Relaxed point defects in HoWO4Cl (C2/m)

Each is one defect in a periodic cell, named by the atoms that it adds and removes. Nearby atoms may have rearranged, and its site needn't be the most stable one. Unless it was free, the lattice is the bulk crystal's, which may come from another functional.

O in place of one Ho atom (Cl8Ho7O33W8, charge -3), loosely relaxed in r2SCAN:
56
Lattice="2.0876 -7.2096 -6.4973 2.0876 7.2096 -6.4973 10.2236 0 0.0331" pbc="T T T"
O 8.416 -0.094 -11.74
Cl 13.676 0.134 -11.594
W 10.048 0.001 -11.22
O 6.422 -0.308 -9.559
O 5.103 -3.591 -9.508
O 10.103 0.08 -9.432
O 5.03 3.226 -9.442
W 11.418 -3.574 -8.178
W 11.445 3.609 -8.197
Cl 7.78 -2.904 -8
Cl 2.662 0.008 -8.029
Cl 7.81 3.432 -7.961
W 6.412 -0.256 -7.855
O 2.897 -3.653 -7.774
O 2.923 3.569 -7.787
O 5.552 5.603 -7.706
O 10.425 -4.963 -7.591
O 10.632 5.083 -7.58
O 6.337 -5.513 -7.512
O 10.617 -2.163 -7.416
O 5.481 1.211 -7.369
O 10.531 2.261 -7.434
Ho 5.119 -3.821 -7.243
O 5.252 -1.512 -7.161
O 8.108 0.025 -7.219
Ho 10.304 0.047 -7.193
Ho 5.136 3.552 -7.195
Ho 9.177 -3.61 -5.727
Ho 9.225 3.633 -5.701
O 8.758 -5.808 -5.576
O 3.905 -4.814 -5.567
Ho 4.122 -0.05 -5.644
O 3.795 2.178 -5.511
O 3.846 4.869 -5.514
O 8.882 5.811 -5.419
O 11.354 -3.751 -5.273
O 9.004 1.463 -5.268
O 11.421 3.676 -5.285
O 9.088 -1.412 -5.248
O 3.482 -2.122 -5.109
O 6.371 -0.066 -5.125
Cl 6.602 -3.487 -4.915
Cl 11.711 0.24 -4.929
Cl 6.607 3.49 -4.893
W 2.917 3.586 -4.783
W 2.83 -3.718 -4.694
W 8.106 0.004 -4.726
O 9.241 -3.695 -3.454
O 4.189 0.075 -3.443
O 9.241 3.734 -3.431
O 8.213 0.036 -2.966
Cl 0.834 -0.242 -1.757
W 4.171 -0.005 -1.674
O 2.185 0.727 -1.494
O 5.921 -0.323 -1.287
Ho 7.968 0.031 -0.704

O in place of one Ho atom (Cl8Ho7O33W8, charge -2, atomic moments summing to 0.8 μB), loosely relaxed in r2SCAN:
56
Lattice="2.0876 -7.2096 -6.4973 2.0876 7.2096 -6.4973 10.2236 0 0.0331" pbc="T T T"
O 8.512 -0.031 -11.854
Cl 13.86 0.105 -11.511
W 10.112 -0.001 -11.222
O 6.397 -0.002 -9.707
O 5.157 -3.469 -9.447
O 10.1 -0.001 -9.436
O 5.13 3.435 -9.437
W 11.5 -3.606 -8.166
W 11.458 3.569 -8.152
Cl 2.679 -0.052 -8.022
W 6.401 -0.001 -8
Cl 7.854 -3.509 -7.944
Cl 7.816 3.436 -7.941
O 2.983 -3.589 -7.756
O 2.943 3.61 -7.751
O 5.531 5.713 -7.693
O 5.569 -5.722 -7.634
O 10.648 -5.053 -7.536
O 10.521 4.954 -7.494
O 10.597 -2.242 -7.414
O 8.102 -0.003 -7.388
O 10.599 2.174 -7.415
O 5.435 -1.387 -7.338
O 5.426 1.379 -7.34
Ho 5.171 -3.643 -7.157
Ho 10.278 -0.035 -7.219
Ho 5.137 3.64 -7.147
Ho 9.278 -3.615 -5.681
Ho 4.194 0.018 -5.683
Ho 9.269 3.624 -5.689
O 8.917 -5.809 -5.456
O 3.929 -4.836 -5.523
O 3.898 4.899 -5.508
O 3.792 2.205 -5.39
O 8.97 5.829 -5.436
O 3.715 -2.131 -5.314
O 9.085 -1.392 -5.335
O 9.003 1.422 -5.283
O 11.453 -3.672 -5.222
O 11.46 3.678 -5.225
O 6.39 -0.012 -5.139
Cl 11.773 0.157 -4.968
Cl 6.658 -3.47 -4.884
Cl 6.655 3.594 -4.885
W 2.944 -3.635 -4.703
W 8.111 -0.015 -4.695
W 2.954 3.653 -4.718
O 4.199 0.042 -3.457
O 9.268 -3.674 -3.411
O 9.298 3.677 -3.42
O 8.222 -0.054 -2.939
Cl 0.9 0.226 -2.339
W 4.272 -0.004 -1.689
O 6.002 -0.032 -1.26
O 10.385 -0.373 -0.982
Ho 8.118 -0.029 -0.628

O in place of one W atom (Cl8Ho8O33W7, charge +2), loosely relaxed in r2SCAN:
56
Lattice="2.0876 -7.2096 -6.4973 2.0876 7.2096 -6.4973 10.2236 0 0.0331" pbc="T T T"
Ho 6.161 0.018 -12.41
O 8.294 0.045 -11.586
Cl 3.683 0.025 -11.421
W 10.043 0.058 -11.199
O 5.156 -3.569 -9.508
O 5.153 3.64 -9.488
O 10.21 0.12 -9.448
O 7.895 -1.473 -8.934
W 11.425 -3.603 -8.209
O 5.757 -0.019 -8.153
W 11.48 3.68 -8.168
Cl 7.815 -3.37 -8.147
O 7.967 -0.513 -8.138
Cl 2.637 0.074 -8.052
Cl 7.764 3.553 -8.012
O 2.91 -3.665 -7.752
O 2.967 3.71 -7.732
O 5.495 -5.761 -7.519
O 10.472 -4.933 -7.45
O 10.585 -2.177 -7.511
O 5.254 -1.09 -7.531
O 5.334 1.068 -7.541
O 10.613 2.28 -7.457
O 5.435 5.871 -7.464
O 10.556 5.043 -7.44
Ho 5.05 -3.579 -7.28
Ho 10.315 0.062 -7.183
Ho 5.18 3.659 -7.249
Ho 4.034 0.016 -5.693
O 8.837 1.358 -5.659
Ho 9.218 3.635 -5.732
Ho 9.297 -3.575 -5.634
O 3.832 -2.246 -5.556
O 8.855 -1.352 -5.558
O 8.868 -5.792 -5.455
O 3.82 2.265 -5.541
O 3.826 -5.014 -5.432
O 3.825 5.056 -5.439
O 8.844 5.866 -5.399
O 11.47 -3.612 -5.18
O 6.274 -0.004 -5.241
O 11.453 3.659 -5.201
Cl 6.611 -3.57 -5.105
Cl 6.575 3.549 -4.969
Cl 11.654 -0.024 -4.887
W 7.979 0.024 -4.782
W 2.936 3.644 -4.774
W 2.952 -3.605 -4.745
O 4.14 0.002 -3.461
O 9.219 3.557 -3.463
O 9.257 -3.516 -3.429
O 8.141 0.07 -3.026
W 4.264 0.026 -1.716
Cl 0.553 0.094 -1.58
O 5.961 0.042 -1.22
Ho 8.158 0.04 -0.701

O in place of one W atom (Cl8Ho8O33W7, charge -2, atomic moments summing to 1.7 μB), loosely relaxed in r2SCAN:
56
Lattice="2.0876 -7.2096 -6.4973 2.0876 7.2096 -6.4973 10.2236 0 0.0331" pbc="T T T"
Ho 6.19 -0.069 -12.43
O 8.317 0.039 -11.72
Cl 13.819 -0.056 -11.631
W 10.03 0.081 -11.238
O 11.426 -3.471 -9.835
O 5.9 -0.867 -9.801
O 10.042 0.255 -9.476
O 5.24 3.725 -9.537
O 5.009 -3.544 -9.446
O 6.153 -0.517 -8.56
Cl 12.705 -0.858 -8.386
W 11.513 3.758 -8.211
W 11.545 -3.325 -8.089
Cl 7.791 -3.576 -8.026
Cl 7.86 3.728 -7.918
O 2.982 3.825 -7.755
O 2.969 -3.712 -7.555
O 5.444 -1.328 -7.594
O 10.577 5.187 -7.637
O 5.425 5.886 -7.554
O 5.46 -5.788 -7.522
O 10.626 -4.76 -7.474
O 10.737 2.327 -7.45
O 4.892 1.457 -7.41
O 10.354 -2.146 -7.295
Ho 5.198 3.418 -7.268
Ho 5.229 -3.536 -7.244
Ho 10.322 0.125 -7.219
O 8.171 0.461 -6.862
Ho 4.302 0.069 -6.028
Ho 9.298 -3.592 -5.724
O 8.986 -5.885 -5.562
O 4.04 -2.321 -5.559
Ho 9.244 3.573 -5.632
O 3.985 4.945 -5.47
O 9.337 1.384 -5.351
O 3.803 -5.142 -5.301
O 3.556 2.2 -5.267
O 11.526 -3.547 -5.178
Cl 1.684 -0.204 -5.2
O 11.415 3.845 -5.25
O 8.68 5.747 -5.2
O 8.828 -1.502 -5.063
O 6.271 -0.237 -5.1
Cl 6.675 -3.872 -4.942
W 8 0.05 -4.879
Cl 6.659 3.059 -4.912
W 3.031 -3.607 -4.785
W 2.882 3.713 -4.711
O 9.36 -3.68 -3.455
O 4.149 0.044 -3.51
O 8.108 0.429 -3.12
W 4.262 0.034 -1.771
Cl 0.622 0.114 -1.718
O 5.971 -0.026 -1.235
Ho 8.176 0.226 -0.96

O in place of one W atom (Cl8Ho8O33W7, charge +1, atomic moments summing to 0.8 μB), loosely relaxed in r2SCAN:
56
Lattice="2.0876 -7.2096 -6.4973 2.0876 7.2096 -6.4973 10.2236 0 0.0331" pbc="T T T"
Ho 6.156 0.041 -12.457
O 8.316 0.048 -11.645
Cl 13.882 0.019 -11.421
W 10.053 0.04 -11.215
O 5.147 -3.516 -9.504
O 10.207 0.111 -9.463
O 5.133 3.673 -9.513
O 7.827 -1.274 -9.042
W 11.482 -3.611 -8.204
O 7.976 -0.418 -8.171
W 11.475 3.656 -8.19
O 5.676 0.12 -8.114
Cl 7.79 -3.8 -8.003
Cl 2.585 -0.004 -8.011
Cl 7.77 3.525 -8.023
O 2.969 -3.599 -7.752
O 2.959 3.691 -7.738
O 5.408 -5.795 -7.485
O 10.569 -2.212 -7.527
O 5.258 -1.014 -7.5
O 10.62 2.256 -7.455
O 10.541 5.021 -7.474
O 5.451 5.855 -7.508
O 10.611 -4.982 -7.436
O 5.204 1.188 -7.428
Ho 5.182 -3.545 -7.274
Ho 5.186 3.609 -7.266
Ho 10.333 0.025 -7.167
Ho 9.245 -3.599 -5.721
Ho 4.05 0.038 -5.692
Ho 9.221 3.616 -5.732
O 8.857 -1.361 -5.571
O 8.847 1.35 -5.641
O 8.89 -5.821 -5.47
O 3.858 -2.222 -5.543
O 3.792 2.291 -5.496
O 3.836 5.086 -5.456
O 3.804 -5.012 -5.421
O 8.847 5.837 -5.394
O 11.462 -3.557 -5.221
O 6.285 0.002 -5.189
O 11.447 3.699 -5.202
Cl 6.599 -3.513 -4.989
Cl 6.585 3.569 -4.972
Cl 11.66 0.004 -4.879
W 2.944 -3.578 -4.772
W 7.991 0.01 -4.773
W 2.931 3.693 -4.766
O 9.27 -3.568 -3.451
O 4.136 0.037 -3.451
O 9.27 3.514 -3.46
O 8.163 0.054 -3.015
W 4.264 0.042 -1.708
Cl 0.555 0.003 -1.628
O 5.959 -0.003 -1.212
Ho 8.156 0.027 -0.717

O in place of one W atom (Cl8Ho8O33W7, charge -1, atomic moments summing to 0.8 μB), loosely relaxed in r2SCAN:
56
Lattice="2.0876 -7.2096 -6.4973 2.0876 7.2096 -6.4973 10.2236 0 0.0331" pbc="T T T"
Ho 6.168 -0.064 -12.448
O 8.303 0.03 -11.749
Cl 13.823 -0.036 -11.614
W 10.015 0.111 -11.256
O 11.433 -3.41 -9.855
O 5.9 -0.807 -9.634
O 5.118 -3.747 -9.514
O 10.039 0.269 -9.495
O 5.229 3.591 -9.497
O 6.047 -0.468 -8.413
Cl 12.716 -0.767 -8.318
W 11.543 3.773 -8.191
W 11.55 -3.321 -8.104
Cl 7.794 -3.542 -8.017
Cl 7.85 3.683 -7.932
O 3.02 3.849 -7.722
O 5.471 -5.841 -7.552
O 2.995 -3.659 -7.6
O 10.659 -4.77 -7.502
O 5.382 -1.362 -7.506
O 10.789 2.318 -7.478
O 10.561 5.15 -7.547
O 5.431 5.818 -7.536
O 4.874 1.383 -7.432
Ho 5.235 -3.593 -7.256
O 10.387 -2.147 -7.28
Ho 10.296 0.133 -7.245
Ho 5.231 3.543 -7.234
O 8.125 0.386 -6.934
Ho 4.222 -0.08 -5.897
Ho 9.287 -3.565 -5.721
O 8.953 -5.852 -5.602
Ho 9.273 3.646 -5.641
O 3.987 -2.324 -5.485
O 3.747 2.198 -5.529
O 3.829 -5.14 -5.378
O 9.236 1.445 -5.426
O 3.96 4.969 -5.404
O 11.528 -3.592 -5.159
O 11.484 3.747 -5.236
O 8.705 5.804 -5.24
O 8.813 -1.471 -5.09
O 6.243 -0.122 -5.083
Cl 11.84 -0.082 -5.112
Cl 6.655 -3.84 -4.949
W 7.993 0.085 -4.891
Cl 6.648 3.264 -4.923
W 3.02 -3.662 -4.754
W 2.96 3.609 -4.767
O 4.097 -0.022 -3.521
O 9.373 -3.602 -3.44
O 8.135 0.426 -3.126
W 4.258 -0.024 -1.783
Cl 0.62 0.048 -1.715
O 5.97 -0.049 -1.3
Ho 8.177 0.219 -0.954

Cl in place of one Ho atom (Cl9Ho7O32W8, charge +2), loosely relaxed in r2SCAN:
56
Lattice="2.0876 -7.2096 -6.4973 2.0876 7.2096 -6.4973 10.2236 0 0.0331" pbc="T T T"
O 8.628 -0.002 -12.131
Cl 5.66 0.016 -11.956
W 10.165 -0.004 -11.339
O 6.367 0.01 -10.102
Cl 3.279 -0.007 -9.804
O 5.083 -3.459 -9.566
O 10.065 -0.008 -9.555
O 5.09 3.461 -9.567
W 6.239 0.005 -8.316
W 11.495 -3.61 -8.228
W 11.491 3.602 -8.235
Cl 7.817 -3.394 -8.064
Cl 7.811 3.407 -8.059
Cl 2.572 -0.002 -7.853
O 5.476 -5.724 -7.697
O 2.965 -3.647 -7.707
O 7.863 0.004 -7.665
O 2.964 3.628 -7.725
O 5.47 5.73 -7.698
O 10.635 -2.183 -7.557
O 10.627 2.176 -7.564
O 10.588 -4.995 -7.52
O 5.358 -1.333 -7.518
O 5.359 1.343 -7.518
O 10.594 4.993 -7.526
Ho 10 -0.003 -7.378
Ho 5.227 -3.619 -7.301
Ho 5.218 3.629 -7.286
Ho 9.225 -3.628 -5.778
Ho 9.228 3.622 -5.775
Ho 4.357 0.004 -5.574
O 9.092 -5.874 -5.527
O 3.652 -5.29 -5.477
O 3.899 -2.352 -5.46
O 8.978 -1.378 -5.504
O 8.979 1.373 -5.502
O 3.901 2.344 -5.462
O 3.648 5.265 -5.482
O 9.093 5.868 -5.533
Cl 11.865 -0.003 -5.392
O 11.451 3.579 -5.254
O 11.454 -3.582 -5.242
Cl 6.627 -3.793 -5.004
Cl 6.631 3.788 -4.996
O 6.438 -0.001 -4.95
W 2.926 -3.724 -4.813
W 2.923 3.716 -4.815
W 8.189 -0.002 -4.674
O 9.326 -3.594 -3.495
O 4.012 0.001 -3.477
O 9.336 3.589 -3.489
O 8.587 -0.002 -2.949
W 4.215 0.001 -1.715
O 6 -0.001 -1.497
Cl 0.627 0.005 -0.949
Ho 7.995 -0.004 -0.825

Cl in place of one Ho atom (Cl9Ho7O32W8, charge -2), loosely relaxed in r2SCAN:
56
Lattice="2.0876 -7.2096 -6.4973 2.0876 7.2096 -6.4973 10.2236 0 0.0331" pbc="T T T"
O 8.441 0.003 -11.732
Cl 13.631 -0.004 -11.258
W 10.078 0 -11.228
O 6.299 0 -9.764
O 10.169 0.001 -9.45
O 5.147 -3.498 -9.437
O 5.149 3.485 -9.435
W 11.472 -3.601 -8.16
W 11.471 3.605 -8.16
W 6.39 -0.003 -8.059
Cl 2.681 0.002 -8.045
Cl 7.834 -3.486 -7.944
Cl 7.834 3.476 -7.945
O 2.956 -3.609 -7.755
O 2.955 3.622 -7.755
O 5.567 5.718 -7.652
O 5.556 -5.725 -7.649
O 10.592 -5.02 -7.497
O 8.107 -0.007 -7.519
O 10.583 5.021 -7.503
O 10.59 -2.219 -7.421
O 5.447 -1.385 -7.353
O 10.594 2.221 -7.42
Ho 10.262 0.002 -7.261
O 5.45 1.38 -7.348
Ho 5.149 -3.644 -7.148
Ho 5.15 3.639 -7.147
Ho 9.267 -3.615 -5.685
Ho 4.233 0 -5.727
Ho 9.266 3.612 -5.686
O 8.867 -5.813 -5.505
O 3.905 -4.862 -5.491
O 3.912 4.864 -5.484
O 8.86 5.81 -5.505
O 3.765 -2.167 -5.379
O 3.762 2.168 -5.391
O 9.043 -1.4 -5.31
O 9.047 1.394 -5.321
O 11.454 -3.666 -5.214
O 11.455 3.674 -5.22
O 6.435 -0.004 -5.13
Cl 11.818 -0.001 -5.11
Cl 6.649 -3.51 -4.884
Cl 6.65 3.496 -4.883
W 2.948 -3.622 -4.704
W 2.948 3.622 -4.707
W 8.137 0 -4.645
O 4.196 0.004 -3.515
O 9.27 -3.663 -3.417
O 9.269 3.659 -3.417
O 8.241 0.006 -2.885
Cl 1.071 -0.012 -2.594
W 4.24 0.001 -1.744
O 5.961 0.003 -1.288
Ho 8.043 0.001 -0.601
Cl 0.54 -0.009 -0.525

Cl in place of one Ho atom (Cl9Ho7O32W8, charge -4), loosely relaxed in r2SCAN:
56
Lattice="2.0876 -7.2096 -6.4973 2.0876 7.2096 -6.4973 10.2236 0 0.0331" pbc="T T T"
O 8.556 0.052 -11.964
Cl 13.927 -0.053 -11.654
W 10.14 -0.001 -11.248
O 11.331 -3.333 -9.925
O 11.385 3.405 -9.888
O 10.048 -0.062 -9.46
O 6.483 0.257 -9.543
O 5.148 3.508 -9.452
O 5.057 -3.224 -9.393
W 11.57 -3.665 -8.207
W 11.515 3.58 -8.151
Cl 2.708 -0.038 -8.055
Cl 7.783 -3.458 -7.985
Cl 7.703 3.013 -7.972
W 6.439 0.178 -7.838
O 5.61 -5.657 -7.651
O 2.943 3.123 -7.65
O 2.928 -3.161 -7.571
O 5.693 5.728 -7.624
O 10.253 4.791 -7.465
O 10.523 -4.97 -7.413
O 10.554 -2.325 -7.436
O 5.504 -1.288 -7.378
O 10.597 2.173 -7.429
Ho 10.371 -0.086 -7.255
Ho 5.118 -3.556 -7.166
O 8.152 -0.02 -7.229
O 5.27 1.43 -7.164
Ho 5.062 3.685 -7.212
Ho 9.344 -3.656 -5.772
Ho 9.256 3.607 -5.743
Ho 4.142 0.037 -5.618
O 3.88 4.764 -5.566
O 3.867 -4.845 -5.53
O 8.948 5.813 -5.45
O 8.999 -5.81 -5.344
O 3.929 -2.148 -5.302
O 9.055 -1.474 -5.281
O 6.385 0.026 -5.223
O 9.069 1.42 -5.235
O 11.401 3.691 -5.199
O 11.472 -3.595 -5.136
Cl 11.767 -0.243 -4.97
O 3.589 2.077 -4.996
Cl 6.619 3.604 -4.955
Cl 6.683 -3.554 -4.916
W 8.121 -0.027 -4.776
W 2.975 -3.571 -4.721
W 2.865 3.658 -4.634
O 4.338 -0.002 -3.353
O 8.113 -0.046 -3.021
Cl 10.818 1.594 -2.417
Cl 10.605 -1.415 -1.877
W 4.382 0.055 -1.587
O 6.127 0.074 -1.176
Ho 8.306 -0.118 -0.771

Cl in place of one Ho atom (Cl9Ho7O32W8, charge +1, atomic moments summing to 0.9 μB), loosely relaxed in r2SCAN:
56
Lattice="2.0876 -7.2096 -6.4973 2.0876 7.2096 -6.4973 10.2236 0 0.0331" pbc="T T T"
O 8.633 0.001 -12.101
Cl 5.543 0.001 -11.941
W 10.184 -0.001 -11.34
O 6.277 0.01 -10.094
Cl 3.277 0.001 -9.765
O 10.099 -0.003 -9.559
O 5.104 -3.504 -9.516
O 5.111 3.508 -9.517
W 11.458 -3.582 -8.268
W 6.228 0.003 -8.315
W 11.459 3.576 -8.267
Cl 7.808 -3.503 -8.054
Cl 7.806 3.505 -8.054
O 2.937 -3.494 -7.831
Cl 2.558 -0.001 -7.82
O 2.938 3.484 -7.831
O 5.478 -5.735 -7.688
O 7.878 0.001 -7.714
O 5.477 5.737 -7.684
O 10.558 -2.183 -7.586
O 10.555 2.179 -7.587
O 10.63 -5.008 -7.539
O 5.376 -1.348 -7.505
O 5.375 1.35 -7.496
O 10.633 5.005 -7.541
Ho 9.994 -0.002 -7.371
Ho 5.143 -3.651 -7.248
Ho 5.142 3.653 -7.245
Ho 9.256 -3.616 -5.795
Ho 9.252 3.613 -5.796
O 3.855 -4.793 -5.581
Ho 4.408 -0.001 -5.566
O 3.85 4.789 -5.583
O 9.101 -5.862 -5.525
O 9.001 -1.371 -5.513
O 8.999 1.368 -5.512
O 9.098 5.859 -5.528
O 3.801 -2.104 -5.419
Cl 11.811 -0.005 -5.361
O 3.795 2.098 -5.41
O 11.441 -3.573 -5.283
O 11.437 3.571 -5.287
Cl 6.651 -3.582 -4.995
Cl 6.646 3.577 -4.995
O 6.483 -0.004 -4.927
W 2.918 -3.521 -4.77
W 2.913 3.519 -4.769
W 8.226 -0.002 -4.663
O 9.274 -3.602 -3.525
O 9.274 3.598 -3.526
O 4.064 -0.003 -3.442
O 8.627 -0.002 -2.938
W 4.24 0 -1.684
O 6.028 -0.001 -1.446
Cl 0.62 -0.005 -0.911
Ho 8.03 -0.002 -0.815

Cl in place of one Ho atom (Cl9Ho7O32W8, charge -3, atomic moments summing to 0.8 μB), loosely relaxed in r2SCAN:
56
Lattice="2.0876 -7.2096 -6.4973 2.0876 7.2096 -6.4973 10.2236 0 0.0331" pbc="T T T"
O 8.515 -0.031 -11.74
Cl 13.609 -0.206 -11.289
W 10.156 -0.056 -11.229
O 11.314 -3.275 -9.935
O 6.278 0.051 -9.7
O 5.128 -3.395 -9.424
O 10.228 -0.076 -9.444
O 5.189 3.339 -9.42
W 11.574 -3.616 -8.216
W 11.462 3.519 -8.176
Cl 7.812 -3.496 -7.976
W 6.381 0.01 -7.995
Cl 2.695 0.115 -7.986
Cl 7.832 3.453 -7.95
O 2.952 3.541 -7.769
O 5.589 5.703 -7.675
O 5.602 -5.73 -7.62
O 2.956 -3.198 -7.62
O 10.59 4.957 -7.561
O 8.113 -0.019 -7.495
O 10.631 -4.988 -7.44
O 10.565 -2.319 -7.423
O 10.57 2.159 -7.392
O 5.438 -1.383 -7.32
O 5.44 1.379 -7.255
Ho 5.134 -3.644 -7.154
Ho 10.301 -0.1 -7.217
Ho 5.141 3.637 -7.168
Ho 9.339 -3.677 -5.761
Ho 4.158 -0.042 -5.672
Ho 9.257 3.569 -5.678
O 3.855 -4.9 -5.573
O 8.866 5.757 -5.567
O 8.937 -5.867 -5.507
O 3.911 4.784 -5.524
O 8.984 -1.479 -5.355
O 9.01 1.349 -5.324
O 3.636 2.087 -5.267
O 3.89 -2.209 -5.225
O 11.428 3.684 -5.239
O 11.476 -3.655 -5.118
O 6.394 -0.053 -5.097
Cl 11.745 -0.364 -4.983
Cl 6.683 -3.635 -4.926
Cl 6.622 3.438 -4.896
W 2.98 -3.664 -4.682
W 8.116 -0.065 -4.67
W 2.902 3.613 -4.683
O 4.184 0.027 -3.456
O 9.267 -3.773 -3.432
O 8.271 -0.079 -2.919
Cl 10.884 1.692 -2.797
W 4.301 -0.003 -1.698
O 6.038 -0.008 -1.302
Cl 0.621 -0.114 -0.917
Ho 8.165 -0.01 -0.621

Cl in place of one W atom (Cl9Ho8O32W7, charge -1), loosely relaxed in r2SCAN:
56
Lattice="2.0876 -7.2096 -6.4973 2.0876 7.2096 -6.4973 10.2236 0 0.0331" pbc="T T T"
Ho 6.262 -0.028 -12.267
O 8.449 0.118 -11.751
Cl 3.67 -0.169 -11.412
W 10.144 -0.028 -11.253
O 6.56 -0.633 -9.851
O 4.931 -3.107 -9.467
O 10.201 -0.079 -9.497
Cl 6.536 -0.112 -8.462
W 11.5 -3.703 -8.184
W 11.439 3.526 -8.23
Cl 7.814 -3.675 -8.076
Cl 7.787 3.577 -8.052
Cl 2.604 -0.094 -8.047
O 7.913 -0.227 -7.91
O 2.9 3.527 -7.755
O 2.972 -3.732 -7.693
O 5.702 -1.096 -7.637
O 10.57 4.958 -7.589
O 5.451 -5.642 -7.512
O 10.583 -2.294 -7.545
O 10.528 2.152 -7.486
O 5.496 6.014 -7.481
O 10.569 -5.052 -7.44
Ho 5.223 -3.4 -7.308
Ho 5.164 3.608 -7.274
Ho 10.249 -0.078 -7.221
O 5.135 1.617 -7.008
Ho 9.278 -3.651 -5.764
Ho 4.202 0.234 -5.828
Ho 9.157 3.544 -5.753
O 3.955 -2.232 -5.66
O 8.821 1.319 -5.551
O 3.843 4.963 -5.627
O 8.921 -1.441 -5.547
O 8.947 5.802 -5.505
O 9.022 -5.864 -5.377
O 3.776 -5.06 -5.25
O 11.49 -3.572 -5.281
O 11.311 3.756 -5.268
O 6.34 -0.152 -5.068
Cl 6.654 -3.62 -5.005
Cl 11.654 -0.14 -4.972
O 3.454 2.233 -4.993
Cl 6.619 3.787 -4.928
W 2.978 -3.519 -4.818
W 8.05 -0.086 -4.724
W 2.769 3.812 -4.712
O 9.289 -3.696 -3.496
O 4.187 0.094 -3.444
O 9.309 3.438 -3.441
O 3.031 -3.338 -3.072
O 8.263 -0.051 -2.97
W 4.299 0.177 -1.703
Cl 0.62 0.056 -1.496
O 6.016 0.116 -1.199
Ho 8.204 -0.069 -0.703

Cl in place of one W atom (Cl9Ho8O32W7, charge -3), loosely relaxed in r2SCAN:
56
Lattice="2.0876 -7.2096 -6.4973 2.0876 7.2096 -6.4973 10.2236 0 0.0331" pbc="T T T"
Ho 6.155 -0.039 -12.282
O 8.336 0.019 -11.754
Cl 13.716 -0.146 -11.706
W 10.049 0.01 -11.257
O 5.917 -0.179 -10.04
O 11.506 3.095 -9.965
O 5.048 -3.345 -9.489
O 10.049 0.147 -9.489
Cl 6.617 -0.523 -8.673
W 11.519 3.612 -8.286
Cl 12.86 -0.065 -8.189
W 11.501 -3.505 -8.084
Cl 7.845 -3.633 -7.986
O 10.719 5.171 -7.965
Cl 7.861 3.735 -7.932
O 2.972 3.664 -7.762
O 2.997 -3.564 -7.656
O 5.558 -1.229 -7.681
O 5.508 -5.661 -7.576
O 5.369 5.97 -7.547
O 10.594 -4.895 -7.409
O 10.579 -2.142 -7.388
O 10.569 2.396 -7.356
Ho 5.245 -3.444 -7.268
Ho 5.216 3.544 -7.283
Ho 10.324 0.165 -7.185
O 5.185 1.561 -7.227
O 8.382 -0.543 -6.808
Ho 4.325 0.172 -5.998
Ho 9.25 -3.616 -5.654
O 8.915 -5.895 -5.555
O 4.035 -2.231 -5.633
Ho 9.156 3.437 -5.58
O 3.891 4.941 -5.572
O 3.758 -5.026 -5.389
O 9.161 1.326 -5.398
O 8.736 5.717 -5.303
O 11.51 -3.529 -5.25
O 3.439 2.178 -5.226
O 11.334 3.859 -5.225
O 6.301 -0.265 -5.106
Cl 11.82 -0.297 -5.042
Cl 6.595 -3.87 -4.941
W 8.066 -0.188 -4.938
Cl 6.54 3.439 -4.871
W 3.012 -3.504 -4.837
W 2.814 3.74 -4.747
O 8.837 -1.783 -4.582
O 4.135 0.074 -3.518
O 9.283 3.69 -3.337
O 8.119 0.398 -3.177
O 3.131 -3.406 -3.086
W 4.23 0.099 -1.776
Cl 0.664 0.282 -1.653
O 5.939 -0.031 -1.27
Ho 8.156 0.112 -1.091

Cl in place of one W atom (Cl9Ho8O32W7, charge -2, atomic moments summing to 0.9 μB), loosely relaxed in r2SCAN:
56
Lattice="2.0876 -7.2096 -6.4973 2.0876 7.2096 -6.4973 10.2236 0 0.0331" pbc="T T T"
Ho 6.14 0.013 -12.396
Cl 13.732 -0.09 -11.726
O 8.29 -0.044 -11.742
W 10.012 -0.024 -11.252
O 5.839 -0.129 -9.925
O 11.526 3.125 -9.943
O 5.216 3.759 -9.557
O 5.111 -3.479 -9.498
O 10.025 0.137 -9.487
Cl 6.405 -0.294 -8.542
W 11.548 3.613 -8.255
Cl 2.663 0.073 -8.218
W 11.505 -3.509 -8.087
Cl 7.823 -3.552 -7.97
Cl 7.852 3.667 -7.933
O 10.727 5.158 -7.925
O 3.004 -3.553 -7.658
O 5.498 -1.228 -7.702
O 3.007 3.681 -7.729
O 5.375 5.891 -7.594
O 5.479 -5.743 -7.501
O 10.57 -4.881 -7.39
O 10.607 -2.117 -7.427
O 5.333 1.437 -7.318
O 10.587 2.395 -7.344
Ho 5.229 3.505 -7.266
Ho 5.242 -3.518 -7.249
Ho 10.305 0.17 -7.194
O 8.296 -0.379 -6.857
Ho 4.277 0.107 -5.934
O 8.865 -5.926 -5.56
Ho 9.257 -3.672 -5.637
O 4.033 -2.23 -5.601
Ho 9.197 3.431 -5.577
O 3.885 5.031 -5.489
O 3.77 -5.022 -5.391
O 9.184 1.33 -5.351
O 3.631 2.24 -5.408
O 8.732 5.699 -5.295
O 11.521 -3.512 -5.239
O 11.408 3.825 -5.212
O 6.266 -0.293 -5.11
Cl 11.847 -0.243 -5.052
W 8.042 -0.167 -4.957
Cl 6.594 -3.869 -4.921
Cl 6.548 3.385 -4.892
W 3.013 -3.51 -4.813
W 2.89 3.717 -4.763
O 8.877 -1.745 -4.713
O 4.111 0.117 -3.523
O 9.299 3.67 -3.339
O 8.08 0.377 -3.183
W 4.217 0.054 -1.781
Cl 0.652 0.289 -1.716
O 5.921 -0.07 -1.286
Ho 8.144 0.112 -1.098
